Relaxed crystal structures

Ni4Si5 (P63/mmc), no spin, relaxed in r2SCAN:
{"group": "P6_3/mmc", "cell": {"a": 3.589, "c": 20.522}, "sites": [["Ni", "4f", "1/3", "2/3", 0.193], ["Ni", "4f", "1/3", "2/3", 0.078], ["Si", "2d", "1/3", "2/3", 0.75], ["Si", "4e", 0, 0, 0.1352], ["Si", "4f", "1/3", "2/3", 0.5349]]}
